Relaxed structures from a DFT study of these cases:
- an O vacancy with 2 N in place of 2 O beside it near the interface of amorphous Al2O3 on amorphous InGaZnO4
- an O vacancy near the interface of amorphous Al2O3 on amorphous InGaZnO4

They can include metastable forms and reference structures, such as a clean host or a free molecule. Learned potentials proposed many of the starting structures, and made any amorphous part.

A periodic cell (Al52Ga20In20N2O155Zn20, charge +2), relaxed in HSE06:
269
Lattice="11 0 0 0 11 0 0 0 25.6374" pbc="T T T"
Ga 8.498 3.586 0.043
In 2.329 3.508 0.129
O 9.763 4.952 0.133
N 5.353 6.789 0.077
O 0.317 10.034 0.161
O 7.51 9.324 0.389
Zn 6.873 0.157 0.644
Zn 3.66 0.604 0.693
In 3.539 7.8 0.992
O 5.752 3.25 1.118
Ga 6.062 5.174 1.095
In 0.201 6.119 1.125
O 1.431 7.82 1.065
In 9.44 9.062 1.138
O 3.341 9.873 1.519
O 3.089 2.265 1.602
Zn 10.823 2.996 1.606
O 0.311 1.051 1.662
O 8.907 2.869 1.669
Zn 1.463 9.896 1.772
O 5.583 0.367 2.093
O 0.946 4.442 2.183
Ga 5.852 2.112 2.538
O 9.747 7.358 2.491
O 8.865 10.509 2.554
N 6.546 5.655 2.824
O 4.378 7.731 2.88
Ga 10.412 0.349 3.103
Zn 8.475 5.944 3.288
Ga 2.919 2.055 3.41
O 0.442 9.729 3.432
In 4.372 9.93 3.407
Zn 8.795 2.874 3.607
O 1.248 6.719 3.567
O 7.18 1.892 3.777
O 4.674 2.665 3.867
Ga 1.442 4.863 3.929
Ga 10.902 7.919 3.886
O 2.919 0.333 3.989
Zn 5.224 4.689 4.018
Zn 3.063 7.09 4.221
In 6.129 7.36 4.228
O 6.196 9.418 4.209
O 9.373 4.528 4.342
O 1.726 2.996 4.37
O 3.337 5.152 4.445
In 7.623 10.893 4.385
O 10.096 1.512 4.451
O 3.136 8.832 5.035
Zn 1.697 10.129 4.97
O 7.984 6.92 5.112
Ga 5.723 2.333 5.525
Zn 0.109 2.885 5.606
O 6.288 4.104 5.57
O 10.74 8.045 5.662
O 0.921 4.904 5.799
O 8.949 10.147 5.787
O 6.626 0.842 6.02
O 5.118 6.825 6.03
In 8.332 4.983 6.058
In 2.811 3.977 6.27
O 4.123 2.257 6.526
Zn 0.382 6.505 6.694
In 8.822 8.228 6.693
O 1 10.687 6.706
In 3.978 8.287 6.909
In 9.954 0.482 7.001
Zn 2.741 0.891 7.088
O 1.47 2.526 7.136
O 9.715 2.591 7.078
O 4.225 10.361 7.307
Zn 5.652 5.395 7.381
O 9.522 6.252 7.399
O 1.877 7.633 7.546
O 7.083 8.791 7.809
In 6.439 10.814 7.786
O 3.992 4.469 7.903
O 7.453 4.484 7.861
Ga 0.942 9.217 7.857
O 10.22 8.91 8.433
O 8.423 0.416 8.459
Ga 4.379 2.715 8.496
O 6.05 1.91 8.619
In 8.056 2.588 8.556
In 0.26 3.068 8.759
Zn 8.626 5.545 9.048
O 4.238 8.303 9.027
O 3.319 1.165 9.059
Ga 3.899 10.192 9.191
O 10.925 1.012 9.25
O 5.895 6.102 9.28
O 2 9.733 9.331
O 9.489 3.829 9.643
Zn 2.295 7.55 9.55
In 6.322 8.125 9.636
O 5.666 10.414 9.867
Zn 1.629 0.526 9.988
O 1.646 3.922 10.004
Ga 10.016 7.968 10.053
O 8.347 7.105 10.206
O 4.492 3.424 10.333
In 9.381 0.252 10.449
Ga 4.707 5.281 10.385
O 0.496 6.955 10.372
Zn 6.013 1.376 10.546
O 7.941 1.77 10.669
O 3.208 6.395 10.78
Ga 2.842 3.023 11.154
O 9.758 9.389 11.255
O 2.103 1.413 11.593
In 1.205 5.357 11.607
In 9.154 3.081 11.705
O 3.403 9.343 11.827
O 5.42 5.92 12.044
Zn 7.513 6.378 11.965
Ga 4.22 7.507 11.987
O 5.91 8.452 11.967
O 5.207 1.23 12.26
O 10.951 3.722 12.288
Zn 5.032 10.325 12.316
O 10.093 1.046 12.409
O 2.821 4.212 12.523
O 8.087 4.652 12.458
Ga 0.881 1.257 12.931
Ga 9.797 8.938 13.055
O 8.296 7.797 13.233
Ga 2.279 9.121 13.289
Zn 4.341 4.862 13.43
O 0.53 8.286 13.407
O 3.236 7.367 13.512
Ga 5.955 2.022 13.691
O 0.626 5.619 13.654
O 7.82 2.206 13.773
Ga 6.674 8.459 13.782
O 1.475 10.756 13.834
O 5.871 3.821 14.034
Al 0.042 4.019 14.082
Al 7.724 4.098 14.087
O 6.248 10.207 14.07
O 0.783 2.405 14.323
O 9.496 10.012 14.521
Al 0.643 7.002 14.642
In 9.293 1.111 14.794
O 9.406 3.87 14.858
O 7.428 5.596 15.08
O 3.042 9.246 15.099
O 5.715 7.621 15.231
O 4.094 5.699 15.333
Al 3.604 7.521 15.314
O 5.325 1.462 15.378
O 10.177 7.268 15.569
Al 1.855 10.452 15.577
Al 6.179 10.941 15.672
O 3.024 3.381 15.779
Al 5.785 5.711 15.839
O 1.947 6.784 15.768
O 0.647 4.253 16.022
Al 8.634 6.508 16.042
Al 9.787 9.008 15.976
Al 1.343 2.506 16.053
Al 2.421 5.04 16.052
O 7.822 0.323 16.229
O 2.164 0.982 16.292
O 8.164 8.27 16.34
Al 4.565 2.774 16.376
O 0.404 9.691 16.364
O 10.469 1.892 16.476
Al 9.785 3.596 16.67
O 5.699 4.12 16.792
O 5.515 9.772 16.801
Al 6.484 8.228 16.917
O 8.049 2.848 17.233
O 8.926 5.179 17.214
O 3.937 7.683 17.261
O 6.63 6.398 17.384
Al 7.253 4.363 17.608
O 2.684 10.176 17.726
Al 7.891 1.19 17.767
O 2.483 5.203 17.827
Al 4.146 9.329 17.81
O 4.227 1.923 17.877
Al 2.577 1.046 18.111
O 1.499 2.582 18.053
Al 0.941 9.592 18.073
Al 2.695 6.88 18.271
O 10.305 3.538 18.512
O 6.462 0.589 18.645
O 1.345 7.952 18.558
O 10.184 9.11 18.605
Al 10.869 1.819 18.679
Al 1.165 4.302 18.671
O 6.715 8.508 18.704
O 9.302 0.862 18.773
O 0.83 0.215 18.861
O 0.134 5.742 18.99
Al 7.207 6.81 19.128
Al 9.453 5.065 19.215
O 7.442 4.734 19.338
O 8.934 6.835 19.322
Al 10.679 7.454 19.294
Al 5.04 1.535 19.404
O 4.54 9.374 19.607
Al 6.375 9.999 19.739
Al 9.493 10.347 19.65
O 3.293 0.898 19.87
O 3.494 6.742 19.856
O 1.953 4.235 20.346
O 5.822 2.86 20.411
O 5.977 6.424 20.361
O 0.465 1.952 20.494
O 7.984 10.183 20.461
Al 4.854 7.794 20.645
Al 0.987 0.22 20.734
Al 6.116 4.662 20.736
O 5.525 0.37 20.852
O 2.082 9.73 20.89
Al 3.741 10.495 20.9
O 9.708 4.729 20.984
Al 2.963 5.537 21.02
O 0.03 7.492 21.029
O 10.434 10.425 21.096
O 6.187 8.815 21.447
Al 1.314 3.054 21.524
Al 6.485 1.675 21.682
O 4.407 4.739 21.751
Al 0.071 5.763 21.817
Al 1.592 8.16 21.756
O 8.171 2.176 21.971
O 3.705 8.078 22.005
O 1.829 6.339 22.079
Al 7.615 9.611 22.074
Al 8.747 3.888 22.17
O 7.162 4.805 22.27
O 2.744 2.464 22.486
O 1.04 0.44 22.56
O 0.516 4.08 22.663
O 3.865 10.88 22.742
Al 4.169 3.403 22.886
Al 10.599 10.255 22.859
O 7.05 0.107 22.993
O 9.044 9.073 22.971
O 5.626 2.407 23.076
Al 2.505 0.874 23.294
O 10.078 5.999 23.281
O 0.702 8.841 23.257
Al 4.147 8.012 23.642
Al 5.387 10.833 23.649
Al 8.562 1.549 23.659
Al 6.76 5.673 23.741
O 9.216 3.361 23.838
Al 9.4 7.511 23.777
O 9.944 0.51 24.095
O 7.658 7.136 24.147
O 5.126 6.492 24.229
O 5.436 9.127 24.208
Al 10.843 4.408 24.32
O 4.136 3.553 24.656
O 2.815 8.244 24.687
O 2.167 0.859 24.988
Al 5.735 2.599 24.98
Al 1.013 8.506 24.997
O 5.198 0.81 25.106
O 7.518 1.879 25.115
O 6.912 4.545 25.084
O 1.326 5.201 25.142
Al 6.599 8.169 25.132
O 0.367 2.725 25.272
O 10.261 7.785 25.298
Al 0.372 0.875 25.413

A periodic cell (Al52Ga20In20N2O155Zn20, charge +2), relaxed in HSE06:
269
Lattice="11 0 0 0 11 0 0 0 25.6374" pbc="T T T"
In 2.212 3.467 0.089
Ga 5.326 4.819 0.144
O 9.704 4.934 0.072
O 0.325 9.976 0.157
Zn 3.648 0.542 0.709
O 7.366 8.776 0.75
O 5.75 3.052 0.872
In 9.413 9.001 1.009
In 0.127 6.104 1.102
O 1.433 7.768 1.138
N 5.565 6.432 1.15
In 3.584 7.731 1.165
Zn 10.702 3.022 1.527
O 0.214 1.069 1.612
O 3.017 2.275 1.575
O 8.796 2.907 1.622
O 3.237 9.843 1.589
Zn 1.373 9.747 1.813
Zn 6.767 10.15 1.937
O 5.304 0.361 2.157
O 0.8 4.457 2.212
Ga 5.701 2.113 2.424
O 9.659 7.368 2.426
O 8.714 10.461 2.445
N 6.153 6.067 2.515
Ga 10.242 0.374 2.965
Zn 8.149 6.101 2.965
O 4.171 7.938 3.163
Ga 2.78 2.124 3.377
O 0.254 9.761 3.42
Zn 8.631 3.001 3.506
In 4.149 10.054 3.557
O 6.994 1.984 3.734
O 4.546 2.799 3.735
O 1.099 6.763 3.666
Zn 5.021 4.878 3.776
Ga 10.708 7.925 3.881
Ga 1.26 4.9 3.952
O 6.249 9.666 3.975
O 2.731 0.451 4.119
O 9.044 4.746 4.099
In 5.992 7.568 4.236
O 9.798 1.511 4.317
O 1.552 3.014 4.357
Zn 2.859 7.175 4.403
O 3.164 5.211 4.458
In 7.69 0.17 4.601
O 7.851 7.112 5.015
Zn 1.437 10.174 4.978
O 2.935 8.956 5.195
O 6.134 4.323 5.335
Ga 5.647 2.515 5.392
Zn 0.019 2.708 5.607
O 10.629 8.118 5.665
O 0.742 4.896 5.824
In 8.152 5.166 5.886
O 8.897 10.243 5.934
O 5.018 6.954 6.031
O 6.608 1.104 6.12
In 2.69 4.015 6.249
O 4.082 2.342 6.454
Zn 0.252 6.539 6.661
In 8.704 8.297 6.692
O 0.938 10.718 6.775
Zn 2.736 0.917 7.026
In 3.888 8.357 6.983
O 1.42 2.519 7.121
O 9.689 2.489 7.094
In 9.936 0.386 7.321
Zn 5.538 5.463 7.311
O 9.353 6.331 7.319
O 4.218 10.432 7.336
O 1.793 7.613 7.572
O 7.351 4.488 7.681
O 6.971 8.878 7.801
In 6.349 10.921 7.832
O 3.904 4.523 7.864
Ga 0.906 9.207 7.861
O 10.162 8.99 8.434
In 7.983 2.632 8.492
Ga 4.308 2.771 8.456
O 8.298 0.435 8.608
O 5.98 1.987 8.658
In 0.193 3.115 8.727
Zn 8.444 5.6 8.943
O 3.245 1.223 9.022
O 4.182 8.366 9.068
O 5.858 6.131 9.221
Ga 3.845 10.264 9.238
O 10.815 1.06 9.327
O 1.953 9.769 9.332
O 9.393 3.917 9.549
Zn 2.228 7.602 9.587
In 6.271 8.173 9.641
O 5.587 10.5 9.928
Zn 1.558 0.57 9.957
O 1.584 3.955 9.97
Ga 9.947 8.021 10.054
O 8.28 7.152 10.157
O 4.429 3.463 10.298
Ga 4.665 5.316 10.349
O 0.431 7.01 10.371
In 9.273 0.326 10.601
Zn 5.94 1.522 10.588
O 7.884 1.89 10.711
O 3.169 6.428 10.762
Ga 2.778 3.053 11.13
O 9.712 9.424 11.278
O 2.059 1.431 11.562
In 9.136 3.216 11.637
In 1.186 5.407 11.593
O 3.392 9.357 11.824
Zn 7.464 6.423 11.949
O 5.908 8.466 11.941
O 5.397 5.94 11.993
Ga 4.207 7.53 11.974
O 10.94 3.754 12.242
O 5.155 1.274 12.293
Zn 5.038 10.358 12.278
O 10.071 1.078 12.498
O 2.805 4.256 12.48
O 8.056 4.712 12.457
Ga 0.89 1.253 12.951
Ga 9.799 8.917 13.069
O 8.28 7.8 13.214
Ga 2.284 9.123 13.298
Zn 4.322 4.884 13.415
O 0.538 8.279 13.4
O 3.248 7.362 13.505
O 0.623 5.632 13.635
Ga 5.919 2.055 13.725
O 7.777 2.228 13.79
Ga 6.671 8.474 13.786
O 1.478 10.756 13.845
O 5.856 3.863 14.027
Al 0.065 4.023 14.054
Al 7.728 4.104 14.079
O 6.242 10.221 14.058
O 0.928 2.481 14.261
O 9.496 9.991 14.521
Al 0.653 6.998 14.645
In 9.257 1.097 14.754
O 9.43 3.874 14.811
O 7.445 5.584 15.084
O 3.048 9.235 15.092
O 5.724 7.615 15.216
O 4.107 5.692 15.329
Al 3.621 7.512 15.316
O 5.327 1.46 15.406
O 10.186 7.263 15.566
Al 1.871 10.442 15.591
Al 6.181 10.934 15.677
O 3.052 3.372 15.806
Al 5.799 5.682 15.832
O 1.962 6.769 15.758
Al 1.368 2.492 16.026
O 0.667 4.244 16.019
Al 9.797 9.004 15.982
Al 2.439 5.028 16.056
Al 8.644 6.497 16.05
O 7.832 0.293 16.222
O 2.197 0.972 16.291
O 10.493 1.874 16.349
O 8.177 8.262 16.329
Al 4.572 2.754 16.425
O 0.417 9.68 16.366
Al 9.822 3.564 16.628
O 5.72 4.098 16.798
O 5.525 9.753 16.8
Al 6.503 8.216 16.913
O 8.085 2.807 17.189
O 8.959 5.147 17.193
O 3.959 7.664 17.257
O 6.664 6.386 17.364
Al 7.294 4.319 17.579
O 2.709 10.153 17.721
Al 7.927 1.158 17.763
O 2.522 5.185 17.826
Al 4.171 9.303 17.829
O 4.244 1.892 17.923
Al 2.591 1.018 18.124
O 1.512 2.553 18.05
Al 0.96 9.57 18.074
Al 2.722 6.862 18.275
O 10.325 3.496 18.481
O 1.363 7.926 18.526
O 6.504 0.556 18.649
O 10.208 9.09 18.618
Al 1.205 4.275 18.662
O 6.77 8.493 18.693
O 9.346 0.84 18.77
Al 10.911 1.806 18.751
O 0.869 0.2 18.855
O 0.171 5.711 18.96
Al 7.236 6.788 19.111
Al 9.492 5.03 19.176
O 7.476 4.667 19.304
O 8.966 6.794 19.312
Al 10.716 7.426 19.29
Al 5.076 1.487 19.441
O 4.583 9.318 19.616
Al 6.42 9.962 19.746
Al 9.528 10.327 19.675
O 3.276 0.849 19.916
O 3.5 6.736 19.866
O 2.009 4.188 20.33
O 5.981 6.364 20.296
O 0.52 1.928 20.521
O 5.851 2.779 20.467
O 8.022 10.152 20.497
Al 1.095 0.184 20.716
Al 6.136 4.593 20.675
Al 4.887 7.74 20.674
O 5.525 0.302 20.835
O 9.793 4.665 20.932
O 2.141 9.654 20.861
Al 3.79 10.432 20.928
Al 3.008 5.494 21.004
O 0.107 7.454 21.015
O 10.518 10.406 21.086
Al 1.405 3.017 21.548
O 6.246 8.715 21.458
O 4.453 4.705 21.719
Al 6.463 1.544 21.798
Al 0.142 5.723 21.785
Al 1.689 8.106 21.757
O 8.18 2.074 21.969
Al 8.759 3.81 22.03
O 7.244 4.776 22.116
O 1.894 6.293 22.078
O 3.758 8.024 22.061
Al 7.639 9.557 22.108
O 1.17 0.398 22.524
O 2.831 2.462 22.579
O 0.628 4.083 22.654
Al 10.715 10.199 22.834
O 3.924 10.759 22.778
Al 4.217 3.477 22.963
O 9.115 9.043 22.974
O 6.921 10.975 22.985
O 5.619 2.422 23.162
O 10.141 5.995 23.231
Al 2.613 0.825 23.311
O 0.836 8.811 23.273
Al 8.828 1.642 23.617
Al 6.857 5.673 23.558
O 9.326 3.412 23.68
Al 4.211 7.76 23.697
Al 9.426 7.468 23.766
Al 5.387 10.53 23.789
O 10.082 0.475 24.034
O 5.316 6.405 24.122
Al 10.812 4.444 24.244
O 7.741 7.054 24.208
O 5.423 8.885 24.448
O 4.031 3.935 24.699
O 6.906 4.463 24.835
O 2.889 7.989 24.796
Al 6.024 2.16 24.919
O 2.177 0.859 24.992
O 7.747 1.886 24.972
Al 1.099 8.413 25.012
O 5.135 0.665 25.083
O 0.31 2.691 25.24
O 1.254 5.194 25.154
Al 6.462 7.673 25.343
O 10.337 7.722 25.263
Al 0.387 0.833 25.395
Ga 8.407 3.623 25.624

A periodic cell (Al52Ga20In20N2O155Zn20, charge +1, net moment 1 μB), relaxed in HSE06:
269
Lattice="11 0 0 0 11 0 0 0 25.6374" pbc="T T T"
Ga 8.461 3.622 0.026
In 2.33 3.486 0.107
O 9.76 4.956 0.135
O 0.345 10.028 0.169
O 7.502 9.3 0.332
N 5.459 6.88 0.464
Zn 6.831 0.103 0.62
Zn 3.642 0.6 0.688
In 3.591 7.799 0.982
O 5.744 3.257 1.13
Ga 6.088 5.185 1.138
In 0.208 6.129 1.12
O 1.47 7.813 1.07
In 9.411 9.049 1.106
O 3.345 9.876 1.528
O 3.077 2.258 1.613
Zn 10.788 3.027 1.58
O 0.255 1.078 1.669
O 8.87 2.934 1.682
Zn 1.464 9.806 1.782
O 5.624 0.342 2.142
O 0.913 4.456 2.205
Ga 5.854 2.108 2.534
O 9.74 7.355 2.504
O 8.855 10.494 2.539
N 6.588 5.588 2.903
O 4.344 7.747 2.957
Ga 10.397 0.335 3.102
Zn 8.504 5.926 3.332
Ga 2.907 2.055 3.418
O 0.435 9.729 3.441
In 4.344 9.913 3.43
Zn 8.787 2.877 3.612
O 1.237 6.729 3.594
O 7.182 1.897 3.781
O 4.672 2.648 3.878
Ga 1.447 4.874 3.931
Ga 10.884 7.925 3.9
O 2.911 0.338 4.015
Zn 5.225 4.663 4.044
In 6.115 7.326 4.232
Zn 3.042 7.096 4.257
O 6.154 9.387 4.259
In 7.558 10.868 4.313
O 1.715 3.005 4.381
O 9.414 4.489 4.402
O 10.094 1.455 4.514
O 3.34 5.148 4.461
Zn 1.674 10.149 4.988
O 7.977 6.894 5.147
O 3.086 8.84 5.081
Ga 5.714 2.319 5.535
Zn 0.09 2.991 5.609
O 6.283 4.086 5.613
O 10.725 8.055 5.678
O 8.883 10.098 5.71
O 0.942 4.935 5.817
O 6.633 0.833 6.008
In 8.329 4.962 6.092
O 5.106 6.828 6.061
In 2.818 3.986 6.284
O 4.119 2.257 6.545
Zn 0.382 6.526 6.72
In 8.809 8.218 6.701
O 0.939 10.721 6.707
In 9.882 0.55 6.757
In 3.962 8.3 6.922
Zn 2.715 0.912 7.104
O 1.464 2.547 7.144
O 9.706 2.645 7.055
O 4.221 10.379 7.305
Zn 5.649 5.405 7.397
O 9.527 6.243 7.422
O 1.85 7.67 7.571
O 7.094 8.798 7.836
In 6.461 10.816 7.776
O 3.995 4.47 7.925
O 7.444 4.485 7.899
Ga 0.903 9.261 7.872
O 8.483 0.442 8.377
Ga 4.393 2.716 8.51
O 10.197 8.902 8.457
O 6.065 1.905 8.627
In 8.073 2.584 8.559
In 0.272 3.063 8.781
O 4.231 8.324 9.038
O 3.327 1.173 9.076
Zn 8.633 5.537 9.071
Ga 3.905 10.214 9.18
O 5.884 6.12 9.29
O 1.996 9.755 9.333
O 10.969 1.067 9.369
Zn 2.284 7.58 9.563
O 9.493 3.82 9.657
In 6.314 8.137 9.654
O 5.682 10.419 9.854
O 1.664 3.925 10.02
Zn 1.66 0.527 10.05
Ga 10.009 7.954 10.065
O 8.342 7.096 10.223
O 4.505 3.43 10.347
In 9.405 0.227 10.403
Ga 4.7 5.289 10.39
O 0.496 6.956 10.39
Zn 6.032 1.354 10.551
O 7.966 1.724 10.661
O 3.207 6.412 10.78
Ga 2.856 3.028 11.174
O 9.759 9.387 11.26
O 2.148 1.414 11.65
In 1.208 5.357 11.612
In 9.166 3.042 11.717
O 3.389 9.354 11.845
O 5.423 5.931 12.048
Zn 7.512 6.358 11.97
Ga 4.214 7.516 11.991
O 5.898 8.467 11.967
O 5.214 1.232 12.261
O 10.955 3.72 12.288
Zn 5.014 10.333 12.347
O 8.087 4.625 12.442
O 10.098 1.039 12.473
O 2.832 4.233 12.529
Ga 0.896 1.254 12.964
Ga 9.795 8.931 13.059
O 8.29 7.791 13.223
Ga 2.274 9.121 13.312
Zn 4.348 4.878 13.441
O 0.529 8.28 13.415
O 3.24 7.364 13.518
Ga 5.95 2.026 13.698
O 0.622 5.619 13.656
O 7.813 2.202 13.77
Ga 6.672 8.456 13.78
O 1.473 10.751 13.871
O 5.874 3.825 14.033
Al 0.05 4.017 14.082
Al 7.729 4.092 14.08
O 6.242 10.205 14.071
O 0.843 2.437 14.323
O 9.49 9.992 14.526
Al 0.641 6.995 14.65
In 9.293 1.093 14.774
O 9.412 3.862 14.847
O 7.433 5.596 15.063
O 3.05 9.24 15.108
O 5.719 7.617 15.226
O 4.103 5.697 15.341
Al 3.612 7.515 15.322
O 5.324 1.46 15.382
O 10.175 7.258 15.574
Al 1.87 10.443 15.619
Al 6.177 10.937 15.675
O 3.034 3.384 15.796
Al 5.796 5.703 15.84
O 1.952 6.778 15.765
O 0.65 4.255 16.039
Al 8.627 6.502 16.049
Al 9.79 8.998 15.982
Al 1.353 2.508 16.061
Al 2.428 5.039 16.064
O 7.823 0.312 16.219
O 2.178 0.987 16.302
O 8.166 8.267 16.339
O 10.473 1.885 16.447
Al 4.567 2.766 16.395
O 0.401 9.684 16.379
Al 9.783 3.582 16.664
O 5.708 4.112 16.792
O 5.51 9.761 16.792
Al 6.488 8.226 16.92
O 8.049 2.825 17.223
O 8.918 5.162 17.201
O 3.942 7.674 17.264
O 6.641 6.396 17.372
Al 7.262 4.339 17.611
O 2.679 10.164 17.704
Al 7.889 1.168 17.765
O 2.492 5.202 17.836
Al 4.147 9.323 17.812
O 4.234 1.915 17.892
Al 2.579 1.042 18.129
O 1.495 2.582 18.055
Al 0.939 9.588 18.093
Al 2.703 6.878 18.284
O 10.291 3.523 18.507
O 6.465 0.555 18.636
Al 1.145 4.306 18.65
O 1.349 7.945 18.551
O 10.188 9.104 18.627
Al 10.867 1.813 18.688
O 6.73 8.502 18.698
O 9.304 0.846 18.766
O 0.835 0.223 18.853
O 0.109 5.742 18.924
Al 7.204 6.801 19.132
Al 9.448 5.057 19.224
O 7.457 4.719 19.331
O 8.932 6.829 19.336
Al 10.684 7.441 19.295
Al 5.051 1.498 19.419
O 4.54 9.353 19.593
Al 9.479 10.337 19.665
Al 6.372 9.974 19.756
O 3.305 0.865 19.872
O 3.484 6.74 19.873
O 1.89 4.254 20.339
O 5.959 6.397 20.333
O 5.873 2.811 20.395
O 0.452 1.951 20.493
O 7.979 10.175 20.481
Al 0.971 0.224 20.738
Al 6.112 4.629 20.729
Al 4.851 7.778 20.661
O 2.035 9.748 20.846
O 5.527 0.334 20.854
Al 3.725 10.437 20.924
O 9.741 4.717 20.988
Al 2.962 5.505 21.006
O 0.082 7.458 21.019
O 10.42 10.432 21.105
O 6.198 8.786 21.428
Al 1.3 3.054 21.524
O 4.39 4.638 21.637
Al 6.498 1.634 21.699
Al 0.116 5.758 21.84
Al 1.637 8.169 21.753
O 3.656 8.253 21.948
O 8.189 2.146 21.983
O 1.888 6.34 22.104
Al 7.606 9.591 22.096
Al 8.745 3.874 22.155
O 7.179 4.773 22.234
O 2.733 2.467 22.471
O 1.029 0.447 22.562
O 0.539 4.081 22.681
O 3.857 10.912 22.749
Al 4.173 3.391 22.868
Al 10.599 10.242 22.866
O 7.023 0.086 22.998
O 9.051 9.052 22.976
O 5.633 2.405 23.071
O 0.726 8.85 23.249
Al 2.495 0.889 23.292
O 10.124 6.007 23.294
Al 4.174 7.928 23.57
Al 8.584 1.564 23.677
Al 6.69 5.696 23.671
O 5.169 6.508 23.68
Al 5.364 10.808 23.676
O 9.226 3.372 23.832
Al 9.391 7.488 23.804
O 9.947 0.499 24.113
O 7.689 7.087 24.188
O 5.405 9.116 24.223
Al 10.838 4.416 24.324
O 4.121 3.526 24.64
O 2.843 8.186 24.661
O 2.161 0.882 24.989
Al 5.747 2.629 24.974
Al 1.058 8.495 24.981
O 5.202 0.817 25.128
O 7.524 1.894 25.113
O 6.86 4.541 25.056
Al 6.548 8.09 25.119
O 1.323 5.188 25.159
O 0.357 2.723 25.275
O 10.297 7.779 25.305
Al 0.365 0.869 25.43
